Relaxed structures from a DFT study of an adlayer of OH on Mo/Si-terminated tetragonal MoSi2(110)

They can include metastable forms and reference structures, such as a clean host or a free molecule. Learned potentials proposed many of the starting structures, and made any amorphous part.

A slab (H17Mo28O17Si56), relaxed in rev-vdW-DF2 with the first 42 atoms held:
118
Lattice="12.0174 0 0 -6.0044 10.4182 0 0 0 22.5" pbc="T T F"
Si 10.746 0.245 6
Mo 8.155 0.744 6
Si 5.564 1.243 6
Si 3.021 1.733 6
Mo 0.43 2.232 6
Si 9.857 2.732 6
Si 7.314 3.222 6
Mo 4.723 3.721 6
Si 2.132 4.22 6
Si -0.411 4.71 6
Mo -3.002 5.209 6
Si 6.424 5.708 6
Si 3.881 6.198 6
Mo 1.29 6.697 6
Si -1.301 7.197 6
Si -3.844 7.686 6
Mo 5.583 8.186 6
Si 2.992 8.685 6
Si 0.449 9.175 6
Mo -2.142 9.674 6
Si -4.733 10.173 6
Mo 0 0 8.274
Si 9.426 0.499 8.274
Si 6.884 0.989 8.274
Mo 4.293 1.488 8.274
Si 1.702 1.988 8.274
Si -0.841 2.477 8.274
Mo 8.585 2.977 8.274
Si 5.994 3.476 8.274
Si 3.451 3.966 8.274
Mo 0.86 4.465 8.274
Si -1.731 4.964 8.274
Si 7.744 5.454 8.274
Mo 5.153 5.953 8.274
Si 2.562 6.452 8.274
Si 0.019 6.942 8.274
Mo -2.572 7.441 8.274
Si 6.854 7.941 8.274
Si 4.312 8.431 8.274
Mo 1.721 8.93 8.274
Si -0.871 9.429 8.274
Si -3.413 9.919 8.274
Mo 8.14 0.755 10.437
Si 5.573 1.268 10.529
Si 3.023 1.738 10.527
Mo 0.449 2.233 10.489
Si 9.838 2.703 10.51
Mo 4.717 3.733 10.515
Si 2.142 4.234 10.548
Si 6.426 5.676 10.538
Mo 1.287 6.696 10.496
Si -3.836 7.689 10.543
Mo 5.568 8.169 10.513
Si 0.466 9.18 10.513
Mo -2.145 9.667 10.538
Si -4.77 10.153 10.527
Si 7.31 3.223 10.604
Si -0.419 4.729 10.553
Mo -2.998 5.218 10.562
Si 3.841 6.23 10.58
Si -1.294 7.197 10.639
Si 2.999 8.711 10.615
Si 10.704 0.229 10.711
Si 6.935 1.068 12.643
Si -0.927 2.422 12.564
Mo 4.296 1.514 12.681
Mo 0.888 4.404 12.716
Mo 5.16 5.932 12.721
Si 6.802 7.889 12.731
Mo 1.675 9.008 12.731
Si -3.472 10.018 12.732
Si 1.762 2.005 12.807
Mo 8.659 2.898 12.78
Si 3.451 3.931 12.834
Si -0.753 9.498 12.757
Mo 0.037 0.006 12.854
Si 7.69 5.351 12.853
Si 0.02 6.941 12.889
Mo -2.556 7.513 12.874
Si -1.601 4.921 12.98
Si 2.543 6.445 13.143
Si 4.079 8.346 13.115
Si 6.13 3.453 13.16
Si 8.972 0.575 13.917
O 4.933 0.008 14.145
O 6.569 8.778 14.209
O -3.078 9.147 14.192
O 1.147 1.339 14.328
O 8.22 6.245 14.272
O 3.678 3.009 14.356
O -0.864 7.296 14.423
O 10.637 0.44 14.467
H -2.218 9.667 14.521
O -1.699 4.951 14.711
O 5.139 5.974 14.729
H 5.751 8.497 14.74
H 0.567 1.944 14.845
O 1.031 4.214 14.8
H -3.075 5.752 14.781
H 4.477 3.184 14.933
O 6.116 3.483 14.883
H -1.058 6.443 14.921
O 2.315 6.438 14.853
O 4.229 8.348 14.878
O 8.65 3.205 14.962
H -2.267 4.127 15.041
O 1.299 8.751 15.009
H 1.804 3.669 15.051
H 5.611 5.211 15.139
H 1.76 5.622 15.087
H 0.344 8.526 15.101
H 7.08 3.37 15.184
H 4.353 7.394 15.176
H 1.77 7.855 15.184
H 4.629 10.141 15.15
O 8.399 0.654 15.505
H 8.684 2.375 15.491
H 1.781 10.33 15.7

A slab (H17Mo28O17Si56), relaxed in rev-vdW-DF2 with the first 42 atoms held:
118
Lattice="12.0174 0 0 -6.0044 10.4182 0 0 0 22.5" pbc="T T F"
Si 10.746 0.245 6
Mo 8.155 0.744 6
Si 5.564 1.243 6
Si 3.021 1.733 6
Mo 0.43 2.232 6
Si 9.857 2.732 6
Si 7.314 3.222 6
Mo 4.723 3.721 6
Si 2.132 4.22 6
Si -0.411 4.71 6
Mo -3.002 5.209 6
Si 6.424 5.708 6
Si 3.881 6.198 6
Mo 1.29 6.697 6
Si -1.301 7.197 6
Si -3.844 7.686 6
Mo 5.583 8.186 6
Si 2.992 8.685 6
Si 0.449 9.175 6
Mo -2.142 9.674 6
Si -4.733 10.173 6
Mo 0 0 8.274
Si 9.426 0.499 8.274
Si 6.884 0.989 8.274
Mo 4.293 1.488 8.274
Si 1.702 1.988 8.274
Si -0.841 2.477 8.274
Mo 8.585 2.977 8.274
Si 5.994 3.476 8.274
Si 3.451 3.966 8.274
Mo 0.86 4.465 8.274
Si -1.731 4.964 8.274
Si 7.744 5.454 8.274
Mo 5.153 5.953 8.274
Si 2.562 6.452 8.274
Si 0.019 6.942 8.274
Mo -2.572 7.441 8.274
Si 6.854 7.941 8.274
Si 4.312 8.431 8.274
Mo 1.721 8.93 8.274
Si -0.871 9.429 8.274
Si -3.413 9.919 8.274
Mo 8.155 0.754 10.44
Si 5.57 1.29 10.521
Mo 0.436 2.224 10.539
Mo 4.711 3.727 10.491
Si 6.412 5.693 10.531
Mo 1.281 6.698 10.459
Mo 5.575 8.176 10.494
Si 0.459 9.167 10.494
Mo -2.137 9.675 10.53
Si -4.758 10.147 10.545
Si 10.718 0.231 10.623
Si 3.026 1.75 10.551
Si 9.876 2.708 10.585
Si 7.297 3.241 10.574
Si 2.148 4.236 10.555
Si -0.411 4.708 10.559
Mo -3 5.227 10.586
Si 3.833 6.209 10.582
Si -1.281 7.191 10.635
Si -3.829 7.705 10.573
Si 3.009 8.678 10.594
Si 6.94 1.039 12.582
Mo 4.343 1.521 12.723
Mo 8.568 2.965 12.746
Mo 0.92 4.433 12.723
Mo 5.133 5.925 12.692
Si 6.755 7.783 12.687
Mo 1.67 8.99 12.682
Si -3.345 10.084 12.742
Si -0.754 9.497 12.758
Mo -5.952 10.406 12.752
Si 1.725 1.997 12.851
Si 3.467 3.986 12.898
Si 7.651 5.405 12.852
Si 0.082 6.906 12.897
Mo -2.515 7.476 12.872
Si -1.559 4.931 12.955
Si -0.993 2.376 13.053
Si 9.383 0.514 13.241
Si 6.084 3.55 13.184
Si 4.15 8.314 13.161
Si 2.538 6.443 13.286
O 6.577 8.869 13.962
O -3.091 9.09 14.166
O 1.209 1.202 14.328
O 8.282 6.205 14.272
O -1.032 10.389 14.29
O 3.643 2.946 14.357
O -0.722 7.262 14.451
H -4.034 8.937 14.522
O -1.692 4.91 14.731
H 0.458 1.71 14.826
O -0.866 2.379 14.784
O 8.397 2.952 14.771
O 1.039 4.326 14.808
H -3.044 5.623 14.763
O 1.344 9.035 14.829
H -0.179 10.411 14.783
H 4.458 3.099 14.929
O 6.02 3.514 14.916
O 5.387 6.07 14.885
H -0.242 8.042 14.858
O 4.239 8.354 14.857
O 9.288 0.413 14.954
O 2.423 6.451 14.978
H -0.932 3.31 15.116
H 1.642 3.628 15.124
H -1.097 5.624 15.066
H 2.495 10.218 15.129
H 8.923 2.229 15.191
H 6.976 3.224 15.183
H 1.836 5.657 15.197
H 1.806 8.244 15.201
H 4.18 9.259 15.24
H 5.468 5.199 15.338
H 4.805 6.744 15.322

A slab (H17Mo28O17Si56), relaxed in rev-vdW-DF2 with the first 42 atoms held:
118
Lattice="12.0174 0 0 -6.0044 10.4182 0 0 0 22.5" pbc="T T F"
Si 10.746 0.245 6
Mo 8.155 0.744 6
Si 5.564 1.243 6
Si 3.021 1.733 6
Mo 0.43 2.232 6
Si 9.857 2.732 6
Si 7.314 3.222 6
Mo 4.723 3.721 6
Si 2.132 4.22 6
Si -0.411 4.71 6
Mo -3.002 5.209 6
Si 6.424 5.708 6
Si 3.881 6.198 6
Mo 1.29 6.697 6
Si -1.301 7.197 6
Si -3.844 7.686 6
Mo 5.583 8.186 6
Si 2.992 8.685 6
Si 0.449 9.175 6
Mo -2.142 9.674 6
Si -4.733 10.173 6
Mo 0 0 8.274
Si 9.426 0.499 8.274
Si 6.884 0.989 8.274
Mo 4.293 1.488 8.274
Si 1.702 1.988 8.274
Si -0.841 2.477 8.274
Mo 8.585 2.977 8.274
Si 5.994 3.476 8.274
Si 3.451 3.966 8.274
Mo 0.86 4.465 8.274
Si -1.731 4.964 8.274
Si 7.744 5.454 8.274
Mo 5.153 5.953 8.274
Si 2.562 6.452 8.274
Si 0.019 6.942 8.274
Mo -2.572 7.441 8.274
Si 6.854 7.941 8.274
Si 4.312 8.431 8.274
Mo 1.721 8.93 8.274
Si -0.871 9.429 8.274
Si -3.413 9.919 8.274
Mo 8.133 0.755 10.429
Mo 4.724 3.733 10.432
Si 5.55 1.285 10.504
Mo 0.419 2.228 10.459
Si 2.11 4.188 10.54
Si 3.872 6.212 10.522
Mo 1.301 6.696 10.519
Mo 5.579 8.171 10.51
Si 0.456 9.187 10.492
Mo -2.144 9.673 10.543
Si 9.844 2.695 10.559
Si 7.3 3.229 10.61
Si -0.416 4.693 10.586
Mo -2.999 5.225 10.573
Si 6.447 5.678 10.55
Si -1.311 7.191 10.611
Si -3.839 7.712 10.58
Si 3.019 8.733 10.597
Si -4.777 10.184 10.584
Si 10.704 0.238 10.724
Si 2.975 1.747 10.666
Si 6.876 1.093 12.566
Si -0.798 2.472 12.63
Si 3.517 3.92 12.584
Mo 5.148 5.889 12.675
Mo 1.666 8.969 12.688
Si -0.762 9.442 12.708
Mo 4.308 1.534 12.774
Mo 8.616 2.896 12.796
Mo 0.938 4.436 12.758
Si 2.652 6.491 12.794
Si -0.05 6.906 12.811
Si 6.787 7.84 12.756
Si -3.509 10.169 12.774
Si 7.683 5.319 12.907
Mo -2.527 7.498 12.888
Mo 6.002 10.396 12.889
Si -1.59 4.863 13.038
Si 4.109 8.413 13.128
Si 5.975 3.496 13.361
Si 8.871 0.575 13.89
O 6.531 8.708 14.237
O -3.134 9.118 14.167
O 2.004 5.858 14.304
O 8.309 6.214 14.303
O -1.039 10.328 14.299
O -0.784 7.203 14.393
O 10.489 0.341 14.523
O 0.906 1.144 14.604
Si 1.614 2.724 14.576
H 5.822 0.113 14.741
H 5.684 8.415 14.742
H -2.38 9.509 14.686
O 3.253 2.162 14.754
O -1.593 4.794 14.753
H -2.985 5.74 14.824
H 1.537 6.582 14.804
H -0.232 7.901 14.846
O 4.166 8.307 14.832
O 5.213 6.033 14.85
O 1.426 8.515 14.851
O 8.549 3.178 14.976
H -2.221 4.023 15.033
H 4.397 9.828 14.976
O 5.928 3.514 15.078
H 2.359 8.361 15.149
H 4.635 6.774 15.213
H 0.17 1.1 15.256
H 3.869 2.69 15.306
O 8.049 0.597 15.392
H 6.885 3.413 15.375
H 5.315 5.188 15.351
H 8.56 2.35 15.5
H 1.72 10.089 15.559
O 1.281 3.298 16.098
H 0.628 4.021 16.109

A slab (H17Mo28O17Si56), relaxed in rev-vdW-DF2 with the first 42 atoms held:
118
Lattice="12.0174 0 0 -6.0044 10.4182 0 0 0 22.5" pbc="T T F"
Si 10.746 0.245 6
Mo 8.155 0.744 6
Si 5.564 1.243 6
Si 3.021 1.733 6
Mo 0.43 2.232 6
Si 9.857 2.732 6
Si 7.314 3.222 6
Mo 4.723 3.721 6
Si 2.132 4.22 6
Si -0.411 4.71 6
Mo -3.002 5.209 6
Si 6.424 5.708 6
Si 3.881 6.198 6
Mo 1.29 6.697 6
Si -1.301 7.197 6
Si -3.844 7.686 6
Mo 5.583 8.186 6
Si 2.992 8.685 6
Si 0.449 9.175 6
Mo -2.142 9.674 6
Si -4.733 10.173 6
Mo 0 0 8.274
Si 9.426 0.499 8.274
Si 6.884 0.989 8.274
Mo 4.293 1.488 8.274
Si 1.702 1.988 8.274
Si -0.841 2.477 8.274
Mo 8.585 2.977 8.274
Si 5.994 3.476 8.274
Si 3.451 3.966 8.274
Mo 0.86 4.465 8.274
Si -1.731 4.964 8.274
Si 7.744 5.454 8.274
Mo 5.153 5.953 8.274
Si 2.562 6.452 8.274
Si 0.019 6.942 8.274
Mo -2.572 7.441 8.274
Si 6.854 7.941 8.274
Si 4.312 8.431 8.274
Mo 1.721 8.93 8.274
Si -0.871 9.429 8.274
Si -3.413 9.919 8.274
Mo 8.144 0.747 10.423
Si 5.569 1.271 10.518
Mo 0.424 2.228 10.505
Si 9.879 2.69 10.54
Mo 4.728 3.742 10.55
Si 2.131 4.229 10.533
Si 6.435 5.694 10.542
Mo 1.278 6.693 10.474
Mo 5.564 8.168 10.517
Si 0.44 9.163 10.489
Mo -2.154 9.675 10.546
Si -4.755 10.181 10.531
Si 10.706 0.232 10.595
Si 3.013 1.748 10.586
Si 7.325 3.23 10.575
Si -0.419 4.707 10.575
Mo -2.999 5.215 10.556
Si 3.836 6.231 10.596
Si -3.822 7.693 10.55
Si 2.993 8.685 10.607
Si -1.299 7.187 10.651
Si 6.974 1.003 12.586
Mo 4.377 1.547 12.713
Mo 8.663 2.911 12.743
Mo 0.901 4.413 12.708
Mo 5.189 5.969 12.743
Si 6.814 7.948 12.711
Mo 1.602 8.955 12.688
Mo 6.004 10.356 12.694
Si -0.837 2.433 12.822
Si 3.399 3.971 12.778
Si 7.726 5.418 12.848
Si -0.804 9.523 12.753
Si -3.467 10.099 12.76
Si 0.029 6.865 12.881
Mo -2.55 7.483 12.9
Si 1.81 1.954 13.092
Si 6.204 3.544 13.078
Si -1.575 4.878 13.062
Si 4.042 8.466 13.117
Si 2.533 6.468 13.211
Si 9.283 0.45 13.383
O 3.87 3.121 14.235
O -3.111 9.132 14.189
O 4.93 0.008 14.281
O -0.605 1.446 14.251
O 8.267 6.187 14.328
O 6.52 8.772 14.263
O -0.764 7.283 14.427
H -3.994 8.951 14.647
O 5.168 5.931 14.691
H 5.769 0.025 14.794
H 0.291 1.577 14.777
O 1.724 1.812 14.817
O 8.56 2.948 14.768
H 4.67 3.338 14.817
O 6.197 3.546 14.815
O -1.642 4.928 14.818
H -3.086 5.6 14.831
H -0.196 8.052 14.804
H 5.626 8.541 14.781
O 1.212 8.931 14.828
O 1.032 4.286 14.853
O 2.405 6.456 14.907
O 4.228 8.393 14.858
O 9.13 0.444 15.066
H 1.661 2.767 15.146
H 7.16 3.252 15.079
H 5.766 5.258 15.101
H -1.2 5.784 15.068
H 8.866 2.102 15.194
H 0.124 4.311 15.22
H 1.896 5.616 15.161
H 4.077 7.476 15.199
H 1.703 8.151 15.187
H 2.469 10.153 15.303

A slab (H21Mo28O21Si56), relaxed in rev-vdW-DF2 with the first 42 atoms held:
126
Lattice="12.0174 0 0 -6.0044 10.4182 0 0 0 22.5" pbc="T T F"
Si 10.746 0.245 6
Mo 8.155 0.744 6
Si 5.564 1.243 6
Si 3.021 1.733 6
Mo 0.43 2.232 6
Si 9.857 2.732 6
Si 7.314 3.222 6
Mo 4.723 3.721 6
Si 2.132 4.22 6
Si -0.411 4.71 6
Mo -3.002 5.209 6
Si 6.424 5.708 6
Si 3.881 6.198 6
Mo 1.29 6.697 6
Si -1.301 7.197 6
Si -3.844 7.686 6
Mo 5.583 8.186 6
Si 2.992 8.685 6
Si 0.449 9.175 6
Mo -2.142 9.674 6
Si -4.733 10.173 6
Mo 0 0 8.274
Si 9.426 0.499 8.274
Si 6.884 0.989 8.274
Mo 4.293 1.488 8.274
Si 1.702 1.988 8.274
Si -0.841 2.477 8.274
Mo 8.585 2.977 8.274
Si 5.994 3.476 8.274
Si 3.451 3.966 8.274
Mo 0.86 4.465 8.274
Si -1.731 4.964 8.274
Si 7.744 5.454 8.274
Mo 5.153 5.953 8.274
Si 2.562 6.452 8.274
Si 0.019 6.942 8.274
Mo -2.572 7.441 8.274
Si 6.854 7.941 8.274
Si 4.312 8.431 8.274
Mo 1.721 8.93 8.274
Si -0.871 9.429 8.274
Si -3.413 9.919 8.274
Mo 9.005 5.217 10.416
Mo 8.169 0.755 10.451
Mo 0.438 2.252 10.548
Si 9.861 2.725 10.543
Si 7.335 3.204 10.524
Mo 4.74 3.698 10.493
Si -0.375 4.698 10.497
Si 6.44 5.668 10.541
Mo 1.274 6.711 10.544
Si -3.85 7.676 10.529
Mo 5.571 8.168 10.524
Si 10.722 0.259 10.585
Si 5.596 1.219 10.59
Si 3.022 1.741 10.564
Si 2.139 4.227 10.639
Si 3.859 6.151 10.572
Si -1.309 7.216 10.577
Si 2.989 8.707 10.563
Si 0.448 9.225 10.615
Mo -2.166 9.651 10.566
Si -4.753 10.156 10.562
Si -1.739 5.03 12.46
Si 6.043 3.285 12.639
Mo 4.29 1.524 12.749
Mo 8.615 3.132 12.715
Mo 5.135 5.768 12.73
Si 6.9 7.518 12.705
Si 4.389 8.205 12.73
Mo 1.773 9.025 12.749
Si -0.923 2.373 12.78
Si 0.031 7.122 12.834
Mo -2.609 7.362 12.817
Si -3.457 9.997 12.791
Mo 5.982 10.371 12.779
Mo 0.857 4.534 12.856
Si 1.72 1.844 13.038
Si 3.324 3.902 12.97
Si 2.668 6.529 13.059
Si -0.734 9.449 13.084
O 6.924 4.598 13.444
O 3.841 9.731 13.378
Si 9.222 0.901 13.535
Si 6.813 1.09 13.452
O 5.887 8.462 13.795
O -0.337 3.306 14.043
O -3.314 9.025 14.245
O 0.172 6.133 14.323
Si 8.216 5.492 14.409
O 2.413 4.172 14.459
O 1.737 1.822 14.778
O 8.739 3.945 14.848
H 1.046 6.297 14.829
O 2.601 6.68 14.813
H -2.477 9.127 14.797
O -0.875 9.354 14.828
O -0.151 0.331 14.943
O 4.163 1.413 14.92
H 2.128 3.311 14.911
O 4.897 5.693 14.886
O -2.423 6.503 14.892
H -1.496 6.158 14.97
H 2.328 7.682 15.037
O 1.681 8.927 14.955
H 0.911 1.224 15.076
O 6.717 1.343 15.134
H 3.175 1.419 15.149
O 9.368 0.986 15.201
H 4.019 6.122 15.166
H 0.058 9.158 15.177
H 4.627 0.606 15.263
H 6.079 9.858 15.279
H 10.325 0.749 15.424
H 5.714 5.979 15.399
H 2.193 9.652 15.368
H 9.484 3.819 15.53
H 7.6 1.429 15.555
O 7.249 6.087 15.649
H -0.678 3.433 15.687
H 7.669 6.824 16.122
H 5.713 2.677 16.31
H 4.955 3.999 16.26
O -1.277 3.539 16.479
O 5.396 3.4 16.887
H -0.886 4.222 17.047

A slab (H21Mo28O21Si56), relaxed in rev-vdW-DF2 with the first 42 atoms held:
126
Lattice="12.0174 0 0 -6.0044 10.4182 0 0 0 22.5" pbc="T T F"
Si 10.746 0.245 6
Mo 8.155 0.744 6
Si 5.564 1.243 6
Si 3.021 1.733 6
Mo 0.43 2.232 6
Si 9.857 2.732 6
Si 7.314 3.222 6
Mo 4.723 3.721 6
Si 2.132 4.22 6
Si -0.411 4.71 6
Mo -3.002 5.209 6
Si 6.424 5.708 6
Si 3.881 6.198 6
Mo 1.29 6.697 6
Si -1.301 7.197 6
Si -3.844 7.686 6
Mo 5.583 8.186 6
Si 2.992 8.685 6
Si 0.449 9.175 6
Mo -2.142 9.674 6
Si -4.733 10.173 6
Mo 0 0 8.274
Si 9.426 0.499 8.274
Si 6.884 0.989 8.274
Mo 4.293 1.488 8.274
Si 1.702 1.988 8.274
Si -0.841 2.477 8.274
Mo 8.585 2.977 8.274
Si 5.994 3.476 8.274
Si 3.451 3.966 8.274
Mo 0.86 4.465 8.274
Si -1.731 4.964 8.274
Si 7.744 5.454 8.274
Mo 5.153 5.953 8.274
Si 2.562 6.452 8.274
Si 0.019 6.942 8.274
Mo -2.572 7.441 8.274
Si 6.854 7.941 8.274
Si 4.312 8.431 8.274
Mo 1.721 8.93 8.274
Si -0.871 9.429 8.274
Si -3.413 9.919 8.274
Mo 1.28 6.694 10.441
Mo 5.583 8.156 10.434
Mo -2.155 9.68 10.45
Mo 8.168 0.752 10.462
Mo 0.453 2.201 10.545
Mo 4.719 3.73 10.479
Mo -2.983 5.19 10.486
Si 3.899 6.199 10.541
Si -3.775 7.649 10.53
Si 0.471 9.178 10.509
Si 10.744 0.223 10.6
Si 5.602 1.253 10.646
Si 3.046 1.747 10.616
Si 7.346 3.208 10.582
Si -0.39 4.7 10.559
Si 6.478 5.701 10.595
Si -1.26 7.191 10.628
Si 3.031 8.685 10.61
Si -4.733 10.125 10.61
Si 9.898 2.695 10.661
Si 2.161 4.194 10.652
Si 2.54 6.623 12.533
Si 7.011 8.121 12.504
Si -0.838 9.577 12.493
Si 6.006 3.776 12.592
Si 1.63 1.623 12.73
Si -1.713 5.146 12.657
Mo 1.679 8.953 12.739
Si 9.366 0.46 12.757
Mo 4.287 1.554 12.836
Mo 8.572 2.944 12.796
Mo 0.811 4.539 12.755
Mo 5.152 6.182 12.77
Mo -2.549 7.479 12.79
Mo 5.857 10.283 12.857
Si -1.073 3.066 13.711
Si 6.582 1.653 13.8
Si 3.414 4.752 13.803
Si 7.452 5.956 13.803
Si -0.003 7.543 13.824
O 1.444 2.822 14.014
O 3.774 3.163 14.206
O -0.563 1.452 14.329
O -2.064 5.9 14.312
O 6.931 0.017 14.354
Si 2.924 0.123 14.379
O 8.985 1.302 14.361
H 2.451 2.926 14.367
O 8.035 4.388 14.44
O 0.429 5.949 14.529
O 2.865 8.689 14.614
O -2.859 8.878 14.635
O 4.891 7.236 14.795
Si 4.6 8.937 14.794
H 7.725 0.089 14.938
H 9.783 1.388 14.934
H 0.24 1.625 14.877
H -1.246 5.838 14.867
O 6.346 9.247 14.858
H 8.855 4.578 14.966
O 4.371 0.753 15.071
H 1.27 5.908 15.078
H -1.945 8.673 15.1
H 5.777 7.042 15.228
H 2.613 7.916 15.158
O -1.331 3.578 15.349
O 2.841 5.334 15.311
O 6.465 2.369 15.355
H 7.086 3.132 15.361
O 7.34 6.599 15.419
O -0.496 8.248 15.365
H -0.075 9.139 15.418
H -5.293 9.952 15.445
H 4.358 1.651 15.474
H -4.268 7.489 15.467
O 1.89 0.633 15.666
H -0.531 3.823 15.846
H 3.545 5.245 16.009
H 5.372 3.845 16.271
O 4.303 9.563 16.334
H 2.354 0.696 16.519
H 5.875 5.252 16.673
O 5.108 4.655 16.762
H 5.078 9.719 16.894

A slab (H21Mo28O21Si56), relaxed in rev-vdW-DF2 with the first 42 atoms held:
126
Lattice="12.0174 0 0 -6.0044 10.4182 0 0 0 22.5" pbc="T T F"
Si 10.746 0.245 6
Mo 8.155 0.744 6
Si 5.564 1.243 6
Si 3.021 1.733 6
Mo 0.43 2.232 6
Si 9.857 2.732 6
Si 7.314 3.222 6
Mo 4.723 3.721 6
Si 2.132 4.22 6
Si -0.411 4.71 6
Mo -3.002 5.209 6
Si 6.424 5.708 6
Si 3.881 6.198 6
Mo 1.29 6.697 6
Si -1.301 7.197 6
Si -3.844 7.686 6
Mo 5.583 8.186 6
Si 2.992 8.685 6
Si 0.449 9.175 6
Mo -2.142 9.674 6
Si -4.733 10.173 6
Mo 0 0 8.274
Si 9.426 0.499 8.274
Si 6.884 0.989 8.274
Mo 4.293 1.488 8.274
Si 1.702 1.988 8.274
Si -0.841 2.477 8.274
Mo 8.585 2.977 8.274
Si 5.994 3.476 8.274
Si 3.451 3.966 8.274
Mo 0.86 4.465 8.274
Si -1.731 4.964 8.274
Si 7.744 5.454 8.274
Mo 5.153 5.953 8.274
Si 2.562 6.452 8.274
Si 0.019 6.942 8.274
Mo -2.572 7.441 8.274
Si 6.854 7.941 8.274
Si 4.312 8.431 8.274
Mo 1.721 8.93 8.274
Si -0.871 9.429 8.274
Si -3.413 9.919 8.274
Mo 8.143 0.744 10.417
Mo 0.459 2.247 10.488
Si 9.813 2.747 10.513
Si 7.369 3.224 10.505
Si 2.117 4.216 10.53
Mo 9.019 5.2 10.495
Si 3.866 6.203 10.537
Mo 1.292 6.709 10.528
Mo 5.593 8.191 10.536
Si 2.976 8.738 10.531
Mo -2.164 9.641 10.55
Si -4.751 10.174 10.512
Si 10.704 0.239 10.567
Si 5.568 1.178 10.595
Si 3.027 1.744 10.578
Mo 4.718 3.714 10.551
Si -0.415 4.731 10.611
Si 6.469 5.687 10.569
Si -1.343 7.152 10.591
Si -3.842 7.667 10.592
Si 0.442 9.215 10.584
Si -1.063 2.196 12.469
Si 6.165 3.014 12.487
Si 4.156 8.229 12.619
Si -3.511 10.175 12.64
Mo 11.972 -0.001 12.736
Si 3.381 4.119 12.718
Mo 5.166 5.915 12.695
Si -0.009 7.237 12.671
Mo 1.767 9.003 12.72
Mo 4.27 1.531 12.828
Mo 8.584 2.753 12.819
Mo 0.966 4.485 12.777
Si 6.774 7.758 12.757
Mo -2.59 7.344 12.871
Si 1.691 1.971 13.047
Si 2.647 6.441 13.109
Si -0.778 9.476 13.065
Si -2.052 4.837 13.383
Si 6.904 0.932 13.462
O -0.735 3.551 13.485
O 3.89 9.723 13.474
O 6.721 4.265 13.559
Si 7.6 5.744 13.731
O -3.219 9.158 13.91
O 0.115 6.207 14.043
O 3.92 3.338 14.188
O 6.422 8.753 14.156
Si 9.638 0.953 14.415
H -4.645 9.003 14.462
H 4.608 3.886 14.647
H 0.905 6.382 14.639
O 11.336 0.819 14.733
O 1.599 1.873 14.837
O 2.596 6.478 14.827
O -0.817 9.214 14.831
O 4.916 5.67 14.931
O 9.047 2.518 15.004
O 1.669 8.727 14.967
O 4.056 0.994 15.078
H 0.033 1.424 15.083
O 1.206 4.296 15.107
H 4.003 6.11 15.15
O -2.329 7.257 15.14
H 2.14 7.792 15.103
H 0.13 9.092 15.144
H 4.278 0.011 15.18
O 6.612 1.199 15.169
H 2.458 1.508 15.185
H 1.525 3.345 15.233
O -1.854 4.803 15.204
H -1.679 8.036 15.223
H 9.551 3.327 15.339
H 1.931 4.952 15.302
H 4.936 1.376 15.377
H -0.905 4.601 15.368
O 7.405 5.902 15.4
H 5.702 5.989 15.449
H -1.913 6.379 15.39
H 2.213 9.451 15.428
H 7.306 1.775 15.554
H 8.068 6.55 15.729
O 9.16 0.146 15.86
H 3.934 10.064 16.167
